Relaxed crystal structures

Fe3O4F (P-1), relaxed in r2SCAN+U:
{"group": "P-1", "cell": {"a": 5.927, "b": 5.136, "c": 6.505, "alpha": 83.19, "beta": 78.95, "gamma": 107.39}, "sites": [["Fe", "2i", 0.2137, 0.0573, 0.1572], ["Fe", "2i", 0.8072, 0.4078, 0.1781], ["Fe", "2i", 0.6203, 0.8267, 0.3761], ["O", "2i", 0.9301, 0.1105, 0.3], ["O", "2i", 0.4646, 0.1073, 0.3103], ["O", "2i", 0.3371, 0.2987, 0.8916], ["O", "2i", 0.1316, 0.696, 0.0987], ["F", "2i", 0.7194, 0.4982, 0.4873]]}

FeOF (P31m), relaxed in r2SCAN+U:
{"group": "P31m", "cell": {"a": 5.05, "c": 4.426}, "sites": [["Fe", "1a", 0, 0, 0], ["Fe", "2b", "1/3", "2/3", 0.4047], ["O", "3c", 0.3294, 0, 0.2059], ["F", "3c", 0.663, 0, 0.6912]]}

Fe7O9F3 (P1), relaxed in r2SCAN+U:
{"group": "P1", "cell": {"a": 5.056, "b": 5.051, "c": 9.471, "alpha": 105.01, "beta": 90.39, "gamma": 120.2}, "sites": [["Fe", "1a", 0.958, 0.006, 0.009], ["Fe", "1a", 0.7625, 0.4855, 0.2133], ["Fe", "1a", 0.4307, 0.8149, 0.2591], ["Fe", "1a", 0.1542, 0.2846, 0.4536], ["Fe", "1a", 0.849, 0.6665, 0.5286], ["Fe", "1a", 0.5924, 0.1233, 0.7204], ["Fe", "1a", 0.2871, 0.5172, 0.7711], ["F", "1a", 0.3628, 0.0636, 0.1185], ["O", "1a", 0.0636, 0.4189, 0.1231], ["O", "1a", 0.7065, 0.7538, 0.124], ["O", "1a", 0.495, 0.5691, 0.3701], ["O", "1a", 0.7877, 0.2563, 0.3683], ["O", "1a", 0.1123, 0.8728, 0.3686], ["O", "1a", 0.525, 0.3944, 0.625], ["O", "1a", 0.2208, 0.7081, 0.6211], ["O", "1a", 0.9145, 0.0977, 0.6207], ["O", "1a", 0.6395, 0.9217, 0.8645], ["F", "1a", 0.9526, 0.5665, 0.8659], ["F", "1a", 0.297, 0.22, 0.8689]]}

Fe7O9F3 (P1), relaxed in r2SCAN+U:
{"group": "P1", "cell": {"a": 10.867, "b": 5.463, "c": 5.471, "alpha": 55.36, "beta": 55.2, "gamma": 55.37}, "sites": [["Fe", "1a", 0.085, 0.17, 0.17], ["Fe", "1a", 0.5816, 0.1161, 0.168], ["Fe", "1a", 0.6849, 0.3351, 0.3728], ["Fe", "1a", 0.3192, 0.6452, 0.6343], ["Fe", "1a", 0.8358, 0.6083, 0.662], ["Fe", "1a", 0.4434, 0.8359, 0.8589], ["Fe", "1a", 0.9243, 0.8467, 0.8764], ["F", "1a", 0.2278, 0.0055, 0.7943], ["F", "1a", 0.3926, 0.4179, 0.0486], ["F", "1a", 0.02, 0.7751, 0.4389], ["O", "1a", 0.7218, 0.0381, 0.7711], ["O", "1a", 0.8826, 0.4337, 0.061], ["O", "1a", 0.5285, 0.7335, 0.4642], ["O", "1a", 0.289, 0.9028, 0.2462], ["O", "1a", 0.1296, 0.5578, 0.9099], ["O", "1a", 0.9638, 0.2354, 0.5732], ["O", "1a", 0.7807, 0.9254, 0.2737], ["O", "1a", 0.6331, 0.5318, 0.9617], ["O", "1a", 0.4752, 0.2369, 0.5651]]}

Fe7O9F3 (P1), relaxed in r2SCAN+U:
{"group": "P1", "cell": {"a": 5.06, "b": 5.458, "c": 7.444, "alpha": 84.11, "beta": 90.05, "gamma": 90.32}, "sites": [["Fe", "1a", 0, 0.33, 0.165], ["Fe", "1a", 0.5214, 0.8047, 0.6677], ["Fe", "1a", 0.5039, 0.2214, 0.8706], ["Fe", "1a", 0.0043, 0.2874, 0.6435], ["Fe", "1a", 0.5151, 0.7829, 0.1515], ["Fe", "1a", 0.0092, 0.7075, 0.8687], ["Fe", "1a", 0.5079, 0.2264, 0.3595], ["F", "1a", 0.2114, 0.0197, 0.2456], ["F", "1a", 0.1766, 0.6524, 0.6119], ["F", "1a", 0.6256, 0.8436, 0.4127], ["O", "1a", 0.7063, 0.5035, 0.7497], ["O", "1a", 0.6656, 0.1487, 0.1078], ["O", "1a", 0.16, 0.3569, 0.9097], ["O", "1a", 0.3305, 0.499, 0.2461], ["O", "1a", 0.8568, 0.3155, 0.4132], ["O", "1a", 0.8394, 0.6501, 0.0917], ["O", "1a", 0.8184, -0.0016, 0.7552], ["O", "1a", 0.3561, 0.855, 0.9098], ["O", "1a", 0.3561, 0.1551, 0.604]]}

Fe7O9F3 (P1), relaxed in r2SCAN+U:
{"group": "P1", "cell": {"a": 5.106, "b": 5.522, "c": 7.369, "alpha": 84.08, "beta": 90.26, "gamma": 90.09}, "sites": [["Fe", "1a", 0, 0.33, 0.165], ["Fe", "1a", 0.5557, 0.7986, 0.6657], ["Fe", "1a", 0.5137, 0.2234, 0.8705], ["Fe", "1a", 0.0152, 0.2967, 0.6545], ["Fe", "1a", 0.5686, 0.8081, 0.1672], ["Fe", "1a", 0.0458, 0.7228, 0.876], ["Fe", "1a", 0.5348, 0.2015, 0.3826], ["F", "1a", 0.2209, 0.0478, 0.2472], ["F", "1a", 0.1959, 0.6599, 0.6237], ["O", "1a", 0.6258, 0.8579, 0.4153], ["O", "1a", 0.7282, 0.503, 0.7595], ["O", "1a", 0.6817, 0.1632, 0.1102], ["O", "1a", 0.1801, 0.3666, 0.9212], ["F", "1a", 0.3575, 0.5024, 0.2574], ["O", "1a", 0.8728, 0.3289, 0.4187], ["O", "1a", 0.8727, 0.6588, 0.1009], ["O", "1a", 0.8412, 1.0028, 0.7621], ["O", "1a", 0.3857, 0.8603, 0.9232], ["O", "1a", 0.3688, 0.1709, 0.6171]]}
